Relaxed structures: Al0.125Ga0.875As0.75Sb0.25/Al0.125Ga0.875As0.5625Sb0.4375 on Al0.125Ga0.875As0.75Sb0.25(001)

Each layer is strained to the substrate's lattice, and an alloy is one quasirandom cell.

Bulk Al0.125Ga0.875As0.75Sb0.25, strained in its (001) plane (2 Al, 12 As, 14 Ga and 4 Sb atoms), relaxed in r2SCAN+rVV10:
32
Lattice="8.1586 0 0 0 8.1586 0 0 0 11.5356" pbc="T T T"
Ga 8.137 0.013 0.713
Ga 8.156 4.067 0.697
Ga 4.074 4.082 0.866
Al 4.085 8.157 0.929
As 1.976 0.015 2.197
As 6.172 0.017 2.193
As 1.988 4.064 2.188
As 6.162 4.064 2.184
Ga 6.223 6.13 3.531
Al 2.018 2.042 3.629
Ga 6.144 2.027 3.614
Ga 1.933 6.114 3.557
As 4.095 2.019 5.023
As 8.148 2.028 5.022
Sb 4.094 6.128 5.024
As 8.14 6.135 5.022
Ga 8.152 0.007 6.443
Ga 8.082 4.078 6.363
Ga 4.182 3.983 6.489
Ga 4.084 0.083 6.56
As 1.991 0.02 7.905
As 6.166 0.016 7.904
Sb 2.003 4.067 7.905
As 6.183 4.063 7.899
Ga 6.227 2.039 9.315
Ga 6.21 6.121 9.293
Ga 1.93 1.952 9.397
Ga 1.947 6.212 9.372
Sb 4.096 2.02 10.835
As 8.139 2.025 10.838
Sb 4.097 6.14 10.832
As 8.139 6.135 10.83

Bulk Al0.125Ga0.875As0.5625Sb0.4375, strained in its (001) plane (2 Al, 9 As, 14 Ga and 7 Sb atoms), relaxed in r2SCAN+rVV10:
32
Lattice="8.1586 0 0 0 8.1586 0 0 0 11.8556" pbc="T T T"
Al 0.117 8.044 0.737
Ga 3.962 0.006 0.85
Ga 0.026 4.173 0.814
Ga 4.068 4.084 0.926
As 2.011 4.108 2.275
As 6.159 4.12 2.278
As 1.999 8.125 2.286
Sb 6.144 8.134 2.268
Ga 1.948 2.044 3.616
Ga 6.229 2.134 3.725
Ga 2.032 6.109 3.713
Al 6.116 6.028 3.834
As 0.054 2.057 5.156
Sb 4.045 2.056 5.168
As 0.041 6.104 5.16
As 4.028 6.099 5.163
Ga 0.083 8.156 6.544
Ga 0.098 4.083 6.565
Ga 3.984 8.049 6.644
Ga 3.967 4.185 6.67
As 2 4.114 8.09
Sb 6.143 4.117 8.106
As 2.001 8.126 8.087
Sb 6.144 8.12 8.106
Ga 2.03 2.058 9.437
Ga 1.952 6.102 9.547
Ga 6.109 2.039 9.635
Ga 6.237 6.118 9.749
Sb 0.051 2.055 11.126
Sb 4.014 2.062 11.137
As 0.072 6.096 11.137
Sb 4.04 6.106 11.144

A superlattice of the two layers (8 Al, 34 As, 40 Ga and 14 Sb atoms), relaxed in r2SCAN:
96
Lattice="8.1586 0 0 0 8.1586 0 0 0 35.0869" pbc="T T T"
Ga 0.007 0.018 0.67
Ga 0.022 4.058 0.723
Ga 4.055 4.144 0.811
Al 4.069 8.061 0.77
As 2.011 0.004 2.142
As 6.146 0.002 2.095
As 6.144 4.072 2.147
As 2.01 4.069 2.192
Ga 1.935 6.124 3.542
Ga 6.219 6.141 3.493
Al 2.041 2.026 3.595
Ga 6.116 2.011 3.554
As 4.098 2.011 5.012
As 8.14 2.017 4.965
Sb 4.099 6.132 5.01
As 8.134 6.14 4.997
Ga 8.082 4.068 6.335
Ga 8.148 0.011 6.425
Ga 4.185 3.981 6.478
Ga 4.086 0.08 6.555
As 1.988 0.021 7.901
As 6.168 0.018 7.9
Sb 2 4.065 7.902
As 6.187 4.06 7.894
Ga 6.226 2.035 9.322
Ga 6.21 6.123 9.296
Ga 1.929 1.95 9.407
Ga 1.946 6.216 9.383
As 8.134 6.142 10.847
Sb 4.1 2.01 10.854
As 8.134 2.018 10.855
Sb 4.103 6.151 10.855
Ga 8.148 4.068 12.244
Ga 8.129 0.013 12.294
Ga 4.083 4.08 12.415
Al 4.096 0.002 12.514
As 1.988 4.06 13.714
As 1.976 0.018 13.779
As 6.176 0.02 13.818
As 6.165 4.065 13.755
Ga 1.938 6.086 15.105
Ga 6.227 6.105 15.146
Al 2.007 2.072 15.191
Ga 6.152 2.059 15.238
As 4.059 2.077 16.607
As 0.02 6.097 16.618
Sb 4.068 6.106 16.614
As 0.021 2.074 16.651
Al 0.082 8.152 17.978
Ga 3.989 0.109 18.072
Ga 0.001 4.1 18.083
Ga 4.084 3.997 18.161
As 2.001 0.006 19.5
Sb 6.137 0.003 19.544
As 2.016 4.073 19.515
As 6.147 4.08 19.558
Ga 1.953 2.04 20.901
Ga 2.035 6.116 20.93
Ga 6.229 2.127 21.038
Al 6.111 6.025 21.077
As 0.045 6.106 22.407
As 4.022 6.1 22.42
As 0.063 2.056 22.452
Sb 4.041 2.055 22.468
Ga 0.097 4.094 23.848
Ga 0.083 8.147 23.83
Ga 3.981 8.04 23.93
Ga 3.963 4.196 23.955
As 1.997 4.122 25.385
Sb 6.141 4.125 25.405
As 2.001 8.121 25.383
Sb 6.144 8.113 25.403
Ga 2.03 2.058 26.737
Ga 6.108 2.039 26.941
Ga 1.956 6.104 26.856
Ga 6.241 6.121 27.067
Sb 0.055 2.051 28.441
Sb 4.008 2.06 28.456
As 0.081 6.099 28.455
Sb 4.038 6.11 28.464
Al 0.126 8.041 29.926
Ga 3.949 0.004 30.041
Ga 0.034 4.175 29.992
Ga 4.06 4.088 30.106
As 6.16 4.13 31.445
Sb 6.144 8.126 31.445
As 2.008 4.113 31.483
As 1.994 8.116 31.506
Ga 1.941 2.049 32.835
Ga 6.229 2.142 32.879
Al 6.116 6.023 33.023
Ga 2.033 6.099 32.967
Sb 4.071 2.054 34.346
As 0.018 2.063 34.352
As 0.01 6.093 34.402
As 4.063 6.087 34.403
